Relaxed structures: R-3m MgAl2Se4(0001) on Fd-3m C(111)

3 cells of MgAl2Se4(0001) on 7 of C(111), with [10-10] along [2-31]; the film is strained by −0.8% and −0.8% in the plane and +0.8% along its normal. The learned potential PET-MAD placed the film on the substrate, for up to three pairs of terminations. DFT then relaxed up to 6 Å on each side of the interface, with the rest of the substrate held and the rest of the film rigid, and the same atoms of each slab alone.

The interface (12 Al, 98 C, 7 H, 6 Mg and 24 Se atoms), relaxed in r2SCAN+rVV10:
147
Lattice="-1.2582 6.5379 0 -5.0329 -4.3586 0 0 0 51.2" pbc="T T F"
H -5.031 -1.453 6.513
H -2.515 -1.453 6.513
H -3.773 0.726 6.513
H -1.257 0.726 6.513
H -5.031 2.905 6.513
H -2.515 2.905 6.513
H -1.257 5.085 6.513
C -5.032 -1.453 7.614
C -2.516 -1.453 7.614
C -3.774 0.726 7.614
C -1.258 0.726 7.614
C -5.032 2.905 7.614
C -2.516 2.905 7.614
C -1.258 5.085 7.614
C -5.032 -2.906 8.098
C -3.774 -0.727 8.098
C -1.258 -0.727 8.098
C -5.032 1.452 8.098
C -2.516 1.452 8.098
C -3.774 3.632 8.098
C -1.258 3.632 8.098
C -5.033 -2.906 9.639
C -3.775 -0.727 9.639
C -1.258 -0.727 9.639
C -5.033 1.452 9.639
C -2.516 1.452 9.639
C -3.775 3.632 9.639
C -1.258 3.632 9.639
C -3.774 -2.18 10.152
C -5.033 0 10.152
C -2.516 0 10.152
C -3.774 2.179 10.152
C -1.258 2.179 10.152
C -2.516 4.358 10.152
C -1.258 6.537 10.152
C -3.775 -2.179 11.69
C -5.033 0 11.69
C -2.517 0 11.69
C 0 0 11.69
C -3.775 2.179 11.69
C -1.258 2.179 11.69
C -2.517 4.359 11.69
C -5.033 -1.453 12.203
C -2.517 -1.453 12.203
C -3.775 0.726 12.203
C -1.258 0.726 12.203
C -5.033 2.906 12.203
C -2.517 2.906 12.203
C -1.258 5.085 12.203
C -5.033 -1.453 13.744
C -2.517 -1.453 13.744
C -3.775 0.726 13.744
C -1.258 0.726 13.744
C -5.033 2.906 13.744
C -2.517 2.906 13.744
C -1.258 5.085 13.744
C -5.033 -2.906 14.258
C -3.775 -0.726 14.258
C -1.258 -0.726 14.258
C -5.033 1.453 14.258
C -2.517 1.453 14.258
C -3.775 3.632 14.258
C -1.258 3.632 14.258
C -5.033 -2.906 15.799
C -3.775 -0.726 15.799
C -1.258 -0.726 15.799
C -5.033 1.453 15.799
C -2.517 1.453 15.799
C -3.775 3.632 15.799
C -1.258 3.632 15.799
C -3.775 -2.179 16.313
C -5.033 0 16.313
C -2.517 0 16.313
C 0 0 16.313
C -3.775 2.179 16.313
C -1.258 2.179 16.313
C -2.517 4.359 16.313
C -3.775 -2.178 17.861
C -5.041 -0.002 17.854
C -2.512 -0.005 17.852
C -6.289 2.18 17.864
C -3.771 2.184 17.853
C -1.261 2.179 17.863
C -2.516 4.359 17.862
C -3.774 0.724 18.314
C -5.037 -1.453 18.368
C -2.512 -1.461 18.371
C -1.257 0.723 18.366
C -5.028 2.91 18.369
C -2.514 2.916 18.377
C -1.269 5.086 18.381
C -3.777 0.727 19.836
C -5.021 -1.455 19.929
C -1.27 0.743 19.932
C -5.041 2.893 19.934
C -2.528 -1.45 19.976
C -2.515 2.898 19.982
C -1.252 5.092 19.98
C -5.037 -2.906 20.428
C -3.776 -0.713 20.364
C -1.276 -0.707 20.419
C -5.018 1.442 20.392
C -2.541 1.448 20.368
C -3.785 3.617 20.424
C -1.231 3.633 20.443
Al -3.833 0.701 21.911
Al -5.063 -2.869 22.453
Se -1.537 -0.354 22.502
Se -3.978 3.238 22.52
Se -0.918 3.709 22.512
Al -2.652 -1.68 24.497
Se -4.525 -3.021 25.263
Se -3.271 0.489 25.254
Se -1.988 4.165 25.565
Mg -4.911 -0.916 26.974
Mg -1.136 -0.189 26.974
Mg -3.653 2.716 26.974
Se -2.814 -1.642 28.418
Se -5.33 1.264 28.418
Se -1.556 1.991 28.418
Al -2.813 -1.643 30.703
Al -5.33 1.262 30.703
Al -1.555 1.989 30.703
Se -4.911 -0.917 31.772
Se -1.136 -0.19 31.772
Se -3.653 2.716 31.772
Se -2.814 -1.642 35.137
Se -5.33 1.263 35.137
Se -1.555 1.99 35.137
Al -4.91 -0.916 36.206
Al -1.136 -0.19 36.206
Al -3.652 2.716 36.206
Se -4.911 -0.916 38.491
Se -1.137 -0.19 38.491
Se -3.653 2.716 38.491
Mg -2.814 -1.642 39.934
Mg -5.331 1.264 39.934
Mg -1.556 1.99 39.934
Se -4.491 -3.095 41.378
Se -3.233 0.537 41.378
Se -1.974 4.169 41.378
Al -4.478 -3.102 43.66
Al -3.219 0.53 43.66
Al -1.961 4.162 43.66
Se -2.801 -1.65 44.733
Se -5.317 1.256 44.733
Se -1.542 1.982 44.733

The strained slab of R-3m MgAl2Se4(0001) alone (12 Al, 6 Mg and 24 Se atoms), relaxed in r2SCAN+rVV10:
42
Lattice="-1.2582 6.5379 0 -5.0329 -4.3586 0 0 0 35.84" pbc="T T F"
Se -4.813 -0.96 6.643
Se -1.038 -0.233 6.643
Se -3.554 2.672 6.643
Al -4.394 -3.139 7.715
Al -3.136 0.493 7.715
Al -1.878 4.125 7.715
Se -4.399 -3.127 9.996
Se -3.141 0.506 9.996
Se -1.883 4.138 9.996
Mg -4.818 -0.947 11.438
Mg -1.044 -0.22 11.438
Mg -3.56 2.686 11.438
Se -2.721 -1.673 12.882
Se -5.237 1.233 12.882
Se -1.463 1.96 12.882
Al -2.72 -1.674 15.167
Al -5.237 1.232 15.167
Al -1.462 1.958 15.167
Se -4.818 -0.947 16.236
Se -1.044 -0.221 16.236
Se -3.56 2.685 16.236
Se -2.721 -1.673 19.601
Se -5.237 1.232 19.601
Se -1.462 1.959 19.601
Al -4.818 -0.947 20.67
Al -1.043 -0.221 20.67
Al -3.559 2.685 20.67
Se -4.819 -0.947 22.955
Se -1.044 -0.221 22.955
Se -3.56 2.685 22.955
Mg -2.721 -1.673 24.398
Mg -5.238 1.233 24.398
Mg -1.463 1.959 24.398
Se -4.398 -3.126 25.842
Se -3.14 0.506 25.842
Se -1.882 4.138 25.842
Al -4.385 -3.133 28.124
Al -3.126 0.499 28.124
Al -1.868 4.131 28.124
Se -2.708 -1.681 29.197
Se -5.224 1.225 29.197
Se -1.45 1.952 29.197
